Relaxed point defects in Cd3Te2Se (Cc)

Each is one defect in a periodic cell, named by the atoms that it adds and removes. Nearby atoms may have rearranged, and its site needn't be the most stable one. Unless it was free, the lattice is the bulk crystal's, which may come from another functional.

Te in place of one Cd atom (Cd23Se8Te17, charge -2), loosely relaxed in r2SCAN+rVV10:
48
Lattice="-6.495 6.7655 7.3554 -6.495 -6.7655 7.3554 9.12 6.7655 7.3646" pbc="T T T"
Cd -1.31 -1.012 3.692
Se -2.555 1.169 4.513
Te 1.191 3.381 4.699
Cd -2.744 1.019 7.217
Cd -2.743 -3.243 7.34
Te -4.672 -1.094 7.294
Cd 1.242 3.525 7.51
Cd -2.555 5.645 7.463
Cd 5.44 5.638 7.682
Te -0.019 1.196 8.314
Te -3.938 3.341 8.312
Te 3.914 3.374 8.345
Se -0.036 5.698 8.347
Se 7.959 5.698 8.393
Se -2.795 -1.094 9.22
Cd -7.91 -3.442 10.864
Cd -7.728 1.072 10.852
Cd -0.053 5.76 11.028
Cd 0.107 1.136 11.139
Cd -3.952 3.233 11.128
Cd -3.791 7.956 11.13
Cd -0.036 10.053 11.121
Cd 3.847 3.352 11.166
Cd 3.988 7.828 11.157
Cd -3.948 -1.025 11.517
Te -9.016 3.346 11.856
Te -9.098 -1.126 11.996
Se 2.626 1.132 12.028
Te -1.304 3.423 12.03
Te -5.151 5.642 12.032
Se -1.303 7.891 12.031
Te 2.645 10.182 12.014
Se -5.298 1.145 12.061
Te 2.547 5.634 12.09
Te -1.14 -1.137 12.257
Cd -5.234 1.043 14.726
Cd 2.448 1.203 14.733
Cd -1.268 7.833 14.755
Cd -1.301 3.509 14.891
Cd -5.116 5.657 14.865
Cd 2.438 10.143 14.861
Te 1.385 3.653 15.501
Te 1.392 7.642 15.467
Te -2.584 1.135 15.69
Te -10.446 1.168 15.668
Te -6.495 3.328 15.656
Se -2.605 5.703 15.705
Cd -2.632 5.766 18.385

Te in place of one Cd atom (Cd23Se8Te17, charge -1, atomic moments summing to 0.6 μB), relaxed in r2SCAN+rVV10:
48
Lattice="-6.495 6.7655 7.3554 -6.495 -6.7655 7.3554 9.12 6.7655 7.3646" pbc="T T T"
Cd -1.354 -1.026 3.644
Cd -1.408 3.237 3.657
Se -2.67 1.088 4.557
Te 1.235 3.33 4.705
Cd -2.381 1.169 7.166
Cd -2.579 5.62 7.433
Cd -6.594 3.405 7.47
Cd 1.38 3.595 7.496
Cd 5.437 5.623 7.488
Te -5.374 -1.104 8.326
Te -3.884 3.273 8.301
Se -0.038 5.686 8.266
Se 7.939 5.683 8.341
Te 0.195 1.23 8.378
Te 4.025 3.35 8.361
Se -2.721 -1.099 8.499
Cd 0.037 5.739 10.924
Cd -4.195 -1.054 11.021
Cd -7.745 1.144 11.016
Cd -3.939 3.234 11.123
Cd -3.786 7.899 11.117
Cd 0.053 1.075 11.201
Cd 3.68 3.377 11.17
Cd 3.846 7.777 11.181
Cd -0.097 10.079 11.186
Te -9.162 3.414 11.889
Te -9.099 -1.146 11.977
Se -5.266 1.142 12.047
Se 2.588 1.092 12.029
Te -1.289 3.436 11.984
Te -5.2 5.617 11.983
Se -1.291 7.835 11.97
Te 2.601 10.192 12.015
Te -1.427 -1.145 12.073
Te 2.468 5.625 12.213
Cd -8.878 3.333 14.642
Cd -1.329 7.773 14.64
Cd -5.106 0.953 14.695
Cd 2.534 1.147 14.71
Cd -1.362 3.512 14.804
Cd -5.075 5.642 14.806
Te 1.318 3.507 15.609
Te 1.318 7.758 15.593
Te -2.493 1.11 15.718
Te -10.39 1.187 15.655
Te -6.281 3.265 15.725
Se -2.581 5.686 15.704
Cd -2.637 5.75 18.383

Te in place of one Cd atom (Cd47Se16Te33, charge +2), relaxed in r2SCAN+rVV10:
96
Lattice="5.1825 0 -14.7155 -15.615 0 -0.0092 -7.8075 13.5311 -0.0046" pbc="T T T"
Cd -10.196 5.835 -14.662
Cd -6.493 3.524 -14.636
Cd 1.155 3.506 -14.607
Cd -2.509 5.648 -14.599
Cd -10.433 10.326 -14.645
Cd -2.649 10.288 -14.588
Cd -14.186 12.402 -14.613
Cd -6.412 12.381 -14.601
Te -7.766 1.171 -13.754
Te -11.651 3.441 -13.828
Se -7.738 5.701 -13.755
Te -11.726 7.974 -13.763
Te 0.004 1.127 -13.713
Te -3.855 3.341 -13.73
Se 0.017 5.712 -13.737
Te -3.881 7.921 -13.711
Te -15.599 10.135 -13.734
Te -7.791 10.098 -13.729
Se -11.692 12.465 -13.733
Se -3.91 12.46 -13.711
Cd -0.109 5.714 -11.108
Cd -7.724 5.919 -11.135
Cd -3.901 12.399 -11.067
Cd -11.756 12.493 -11.083
Cd -7.674 1.05 -10.969
Cd -11.491 8.04 -10.989
Cd -0.001 1.081 -10.915
Te -11.742 3.243 -10.927
Cd -3.936 3.229 -10.937
Cd -3.771 7.868 -10.908
Cd -15.658 10.019 -10.943
Cd -7.819 10.046 -10.933
Te -8.972 3.511 -10.056
Se 2.51 0.887 -9.968
Se -5.2 1.078 -10.045
Te -1.279 3.415 -10.027
Te -5.177 5.588 -10.029
Te -12.974 5.729 -10.04
Se -1.26 7.836 -10.034
Se -9.063 7.88 -10.01
Te -5.173 10.139 -10.022
Te -13.006 10.187 -10.036
Te -9.148 12.343 -10.023
Te -16.906 12.377 -10.032
Cd -5.209 0.995 -7.381
Cd -16.938 7.77 -7.376
Cd -13.047 0.971 -7.274
Cd -9.094 7.821 -7.336
Cd -1.362 3.513 -7.218
Cd -5.094 5.637 -7.212
Cd -13.028 10.273 -7.225
Cd -5.22 10.274 -7.217
Cd -16.778 12.373 -7.214
Cd -8.994 12.398 -7.215
Cd -9.149 3.498 -7.143
Cd -12.86 5.592 -7.119
Te -10.389 1.118 -6.371
Te -2.586 1.141 -6.358
Te -14.301 3.318 -6.377
Te -6.464 3.32 -6.379
Te -14.287 7.887 -6.403
Te -18.173 10.09 -6.373
Te -10.379 10.109 -6.353
Se -14.279 12.435 -6.363
Se -10.352 5.695 -6.348
Se -2.591 5.679 -6.345
Te -6.471 7.911 -6.35
Se -6.503 12.406 -6.312
Cd -10.393 5.753 -3.67
Cd -2.625 5.761 -3.685
Cd -14.316 12.504 -3.705
Cd -10.271 1.129 -3.551
Cd -14.314 3.241 -3.564
Cd -6.528 3.25 -3.56
Cd -14.18 7.892 -3.583
Cd -18.233 10.031 -3.567
Cd -10.429 10.021 -3.55
Cd -6.515 12.504 -3.647
Cd -2.491 1.111 -3.549
Cd -6.391 7.908 -3.54
Se -7.767 1.08 -2.695
Se 0.016 1.101 -2.662
Te -11.656 3.428 -2.713
Te -3.852 3.423 -2.681
Te -15.589 5.607 -2.717
Te -7.762 5.616 -2.685
Se -11.683 7.848 -2.701
Se -3.879 7.867 -2.692
Te -15.565 10.183 -2.721
Te -7.775 10.192 -2.668
Te -19.484 12.392 -2.696
Te -11.692 12.377 -2.683
Cd -19.55 7.836 -0.061
Cd -11.668 7.832 -0.054
Cd -15.559 0.95 -0.03
Cd -7.806 1.029 -0.045

Te in place of one Cd atom (Cd47Se16Te33), relaxed in r2SCAN+rVV10:
96
Lattice="5.1825 0 -14.7155 -15.615 0 -0.0092 -7.8075 13.5311 -0.0046" pbc="T T T"
Cd -6.527 3.504 -14.606
Cd -2.467 5.635 -14.591
Cd -10.253 5.84 -14.584
Cd -10.45 10.304 -14.599
Cd -2.63 10.271 -14.582
Cd -14.187 12.395 -14.599
Cd -6.4 12.398 -14.585
Cd 1.24 3.554 -14.53
Te -11.584 3.383 -13.914
Te -7.777 1.143 -13.728
Te 0.03 1.158 -13.699
Te -3.871 3.355 -13.717
Se -7.754 5.71 -13.748
Se 0.016 5.719 -13.666
Te -3.877 7.903 -13.72
Te -11.737 7.994 -13.657
Te -15.585 10.115 -13.719
Te -7.784 10.106 -13.728
Se -3.886 12.45 -13.74
Se -11.679 12.486 -13.737
Te -11.323 2.409 -11.21
Cd -7.814 5.929 -11.113
Cd -3.887 12.404 -11.083
Cd -11.695 12.505 -11.083
Cd 0.124 5.853 -10.966
Cd -7.592 1.055 -10.922
Cd 0.001 1.184 -10.882
Cd -3.918 3.253 -10.912
Cd -3.789 7.804 -10.911
Cd -15.665 10.019 -10.908
Cd -7.816 10.042 -10.918
Cd -11.71 7.944 -10.806
Te -12.876 5.548 -10.154
Te -8.877 3.453 -10.094
Te -5.155 10.097 -10.055
Se -5.116 1.073 -10.015
Te -1.265 3.526 -10.044
Te -5.234 5.578 -10.024
Se -9.139 7.919 -10.035
Se -1.304 7.868 -10.007
Te -13.022 10.274 -10.014
Te -16.894 12.392 -10.027
Te -9.105 12.376 -10.03
Se 2.404 0.702 -9.884
Cd -5.225 1.042 -7.355
Cd -12.936 5.73 -7.406
Cd -16.947 7.805 -7.356
Cd -9.116 7.794 -7.372
Cd -13.096 1.053 -7.27
Cd -9.206 3.546 -7.252
Cd -5.244 10.296 -7.261
Cd -1.325 3.519 -7.239
Cd -5.101 5.644 -7.206
Cd -13.074 10.314 -7.212
Cd -16.811 12.409 -7.215
Cd -9.024 12.404 -7.218
Te -10.417 1.165 -6.379
Te -2.591 1.167 -6.353
Te -14.276 3.428 -6.374
Te -6.522 3.351 -6.38
Se -10.44 5.712 -6.396
Te -14.316 7.942 -6.356
Te -6.489 7.929 -6.359
Te -18.208 10.123 -6.359
Te -10.402 10.104 -6.368
Se -2.594 5.684 -6.342
Se -6.52 12.422 -6.334
Se -14.311 12.486 -6.333
Cd -10.409 5.754 -3.738
Cd -2.619 5.753 -3.684
Cd -14.324 12.529 -3.673
Cd -6.507 12.466 -3.693
Cd -10.287 1.157 -3.566
Cd -14.332 3.272 -3.573
Cd -6.51 3.266 -3.568
Cd -14.197 7.903 -3.55
Cd -18.24 10.033 -3.555
Cd -10.44 10.031 -3.568
Cd -2.484 1.143 -3.542
Cd -6.39 7.898 -3.547
Se -7.781 1.111 -2.683
Se 0.045 1.074 -2.734
Te -11.671 3.45 -2.695
Te -15.599 5.629 -2.667
Te -7.784 5.618 -2.688
Se -11.682 7.852 -2.704
Se -3.881 7.863 -2.677
Te -15.575 10.203 -2.685
Te -7.783 10.179 -2.67
Te -19.485 12.403 -2.693
Te -11.686 12.396 -2.679
Te -3.856 3.437 -2.64
Cd -15.558 0.964 -0.096
Cd -11.675 7.822 -0.052
Cd -7.778 1.058 -0.025
Cd -19.52 7.793 -0.03

Te in place of one Cd atom (Cd47Se16Te33, charge +1, atomic moments summing to 0.6 μB), relaxed in r2SCAN+rVV10:
96
Lattice="5.1825 0 -14.7155 -15.615 0 -0.0092 -7.8075 13.5311 -0.0046" pbc="T T T"
Cd -10.206 5.866 -14.658
Cd -6.517 3.512 -14.611
Cd 1.179 3.533 -14.579
Cd -2.493 5.653 -14.589
Cd -10.438 10.328 -14.624
Cd -2.644 10.316 -14.574
Cd -14.2 12.415 -14.598
Cd -6.394 12.4 -14.591
Te -11.626 3.456 -13.928
Se -7.74 5.716 -13.753
Te 0.01 1.146 -13.709
Te -7.792 1.166 -13.722
Te -3.864 3.353 -13.725
Se 0.014 5.723 -13.705
Te -3.872 7.932 -13.718
Te -11.729 7.992 -13.724
Te -15.594 10.133 -13.727
Te -7.784 10.115 -13.731
Se -11.693 12.479 -13.736
Se -3.898 12.491 -13.693
Te -11.417 2.719 -11.14
Cd -7.735 5.954 -11.124
Cd -11.74 12.456 -11.081
Cd 0.045 5.74 -11.044
Cd -3.949 12.42 -11.029
Cd -7.624 1.091 -10.919
Cd -0.033 1.134 -10.902
Cd -3.936 3.234 -10.926
Cd -3.734 7.846 -10.912
Cd -11.605 7.882 -10.913
Cd -15.662 10.04 -10.925
Cd -7.826 10.043 -10.927
Te -12.904 5.519 -10.111
Se -5.143 1.053 -10.03
Te -8.866 3.524 -10.037
Te -1.288 3.47 -10.025
Te -5.174 5.598 -10.029
Se -1.236 7.84 -10.033
Se -9.106 7.9 -10.02
Te -5.17 10.102 -10.033
Te -13.002 10.164 -10.042
Te -16.916 12.41 -10.046
Te -9.135 12.354 -10.025
Se 2.424 0.851 -9.908
Cd -5.213 1.011 -7.367
Cd -16.927 7.785 -7.38
Cd -9.106 7.808 -7.351
Cd -13.077 1.008 -7.251
Cd -12.874 5.616 -7.292
Cd -9.168 3.523 -7.163
Cd -1.348 3.521 -7.219
Cd -5.094 5.64 -7.211
Cd -13.045 10.282 -7.238
Cd -5.224 10.271 -7.233
Cd -16.79 12.39 -7.231
Cd -9 12.399 -7.217
Te -10.4 1.136 -6.372
Te -2.584 1.149 -6.355
Te -6.479 3.331 -6.372
Te -14.296 3.367 -6.363
Se -10.392 5.705 -6.356
Te -14.277 7.888 -6.413
Te -18.177 10.103 -6.371
Te -10.389 10.109 -6.358
Se -14.291 12.447 -6.36
Se -2.589 5.692 -6.344
Te -6.481 7.913 -6.346
Se -6.505 12.402 -6.319
Cd -10.405 5.759 -3.688
Cd -2.623 5.765 -3.685
Cd -14.319 12.512 -3.7
Cd -6.506 12.485 -3.666
Cd -10.279 1.143 -3.557
Cd -14.322 3.261 -3.56
Cd -6.523 3.259 -3.558
Cd -14.173 7.911 -3.605
Cd -18.232 10.038 -3.565
Cd -10.429 10.035 -3.559
Cd -2.486 1.131 -3.546
Cd -6.391 7.906 -3.537
Se -7.772 1.09 -2.692
Se 0.034 1.085 -2.703
Te -11.662 3.438 -2.695
Te -3.857 3.435 -2.666
Te -15.586 5.639 -2.722
Te -7.772 5.62 -2.681
Se -11.681 7.862 -2.701
Se -3.879 7.873 -2.686
Te -15.566 10.19 -2.709
Te -7.778 10.191 -2.659
Te -19.481 12.4 -2.688
Te -11.689 12.392 -2.679
Cd -15.58 0.995 -0.068
Cd -11.666 7.838 -0.051
Cd -7.799 1.046 -0.037
Cd -19.534 7.823 -0.048

Te in place of one Cd atom (Cd23Se8Te17, charge +2), relaxed in HSE06:
48
Lattice="-6.495 6.7655 7.3554 -6.495 -6.7655 7.3554 9.12 6.7655 7.3646" pbc="T T T"
Cd -1.3 -1.093 3.689
Te -1.255 3.171 3.758
Te 1.474 3.484 4.671
Se -2.692 0.972 4.761
Cd -6.458 -5.814 7.343
Cd -6.259 -0.966 7.434
Cd -2.551 -3.288 7.456
Cd -2.577 1.02 7.468
Cd -6.533 3.541 7.505
Cd 5.34 5.626 7.488
Cd 1.276 3.501 7.576
Cd -2.413 5.557 7.581
Te 3.957 3.336 8.32
Se -3.812 -1.133 8.355
Te 0.069 1.124 8.361
Te -3.869 3.327 8.367
Se 0.082 5.696 8.37
Se 7.835 5.698 8.393
Cd -3.784 -0.893 10.985
Cd -0.004 5.722 11.048
Cd -7.551 1.187 11.092
Cd 3.91 3.207 11.12
Cd -3.725 7.813 11.083
Cd 0.001 10.014 11.148
Cd 0.185 1.103 11.172
Cd -3.875 3.291 11.176
Cd 3.916 7.848 11.153
Te -9.003 -1.187 11.998
Te -1.219 -1.159 12.043
Se 2.703 1.039 12.049
Se -5.112 1.105 12.047
Te -9.052 3.356 12.013
Te -1.204 3.388 12.039
Te 2.638 5.536 12.036
Te -5.163 5.634 12.032
Se -1.254 7.849 12.013
Te 2.652 10.159 12.068
Cd -5.171 1.053 14.716
Cd -1.301 7.797 14.669
Cd -1.391 3.483 14.821
Cd -5.04 5.625 14.835
Te -10.317 1.111 15.638
Te 1.41 3.431 15.599
Te -2.539 1.118 15.722
Te -6.413 3.351 15.71
Se -2.526 5.682 15.696
Te 1.336 7.927 15.686
Cd -2.673 5.658 18.323

Te in place of one Cd atom (Cd23Se8Te17, charge +1, atomic moments summing to 0.6 μB), relaxed in HSE06:
48
Lattice="-6.495 6.7655 7.3554 -6.495 -6.7655 7.3554 9.12 6.7655 7.3646" pbc="T T T"
Te -0.968 2.716 3.571
Cd -1.327 -1.084 3.697
Te 1.564 3.476 4.68
Se -2.748 0.923 4.779
Cd -6.285 -0.951 7.443
Cd -2.45 5.607 7.439
Cd -2.596 -3.288 7.468
Cd -2.617 1.048 7.455
Cd -6.524 3.547 7.509
Cd 5.348 5.635 7.498
Cd 1.262 3.518 7.554
Te 3.95 3.348 8.326
Se -3.83 -1.114 8.371
Te 0.042 1.143 8.356
Te -3.863 3.371 8.38
Se 0.042 5.7 8.356
Se 7.845 5.719 8.391
Cd -3.808 -0.867 11.006
Cd -0.006 5.701 11.028
Cd 3.925 3.231 11.136
Cd -3.675 7.835 11.129
Cd -7.655 1.065 11.166
Cd 0.178 1.128 11.169
Cd -3.918 3.309 11.187
Cd 3.888 7.894 11.169
Cd -0.002 10.035 11.151
Te -8.972 -1.283 11.973
Te -1.223 -1.134 12.047
Se -5.154 1.127 12.049
Se 2.7 1.051 12.006
Te -9.042 3.348 12.025
Te 2.628 5.556 12.033
Te -5.176 5.666 12.046
Se -1.2 7.842 12.032
Te -1.238 3.395 12.05
Te 2.642 10.216 12.067
Cd -5.181 1.045 14.718
Cd 2.659 0.983 14.656
Cd -1.286 7.798 14.692
Cd -1.384 3.512 14.847
Cd -5.052 5.636 14.856
Te 1.423 3.418 15.53
Te -10.343 1.117 15.681
Te -2.547 1.134 15.726
Te -6.436 3.353 15.708
Se -2.54 5.699 15.72
Te 1.338 7.953 15.727
Cd -2.52 5.694 18.386

Te in place of one Cd atom (Cd23Se8Te17), relaxed in HSE06:
48
Lattice="-6.495 6.7655 7.3554 -6.495 -6.7655 7.3554 9.12 6.7655 7.3646" pbc="T T T"
Te -0.845 2.461 3.506
Cd -1.245 -1.039 3.632
Te 1.602 3.388 4.673
Se -2.768 0.838 4.785
Cd -2.491 5.692 7.336
Cd -2.649 1.08 7.43
Cd -2.621 -3.252 7.464
Cd -6.337 -0.994 7.49
Cd -6.5 3.496 7.473
Cd 1.236 3.522 7.517
Cd 5.339 5.633 7.494
Te 3.931 3.354 8.33
Se 0.011 5.697 8.342
Se 7.857 5.682 8.332
Se -3.856 -1.084 8.388
Te 0.02 1.144 8.351
Te -3.845 3.418 8.381
Cd -3.882 -0.911 11.03
Cd 0.017 5.688 11.009
Cd -3.61 7.791 11.148
Cd 0.143 1.148 11.165
Cd -3.918 3.266 11.183
Cd 3.938 3.278 11.151
Cd 3.906 7.934 11.178
Cd 0 10.056 11.162
Cd -7.767 1.075 11.252
Te -8.982 -1.277 11.952
Te -1.258 -1.121 12.039
Se -5.198 1.119 12.05
Se 2.665 1.104 11.976
Te -9.032 3.437 12.026
Te 2.651 10.267 12.035
Te -1.249 3.412 12.076
Te -5.131 5.635 12.065
Te 2.628 5.594 12.055
Se -1.142 7.834 12.051
Cd 2.678 0.956 14.621
Cd -5.193 1.038 14.716
Cd -1.271 7.8 14.715
Cd -1.354 3.526 14.891
Cd -5.048 5.637 14.879
Te 1.441 3.34 15.531
Te -2.555 1.138 15.725
Te -10.348 1.153 15.71
Te -6.452 3.355 15.714
Se -2.54 5.709 15.743
Te 1.339 7.954 15.773
Cd -2.449 5.795 18.442
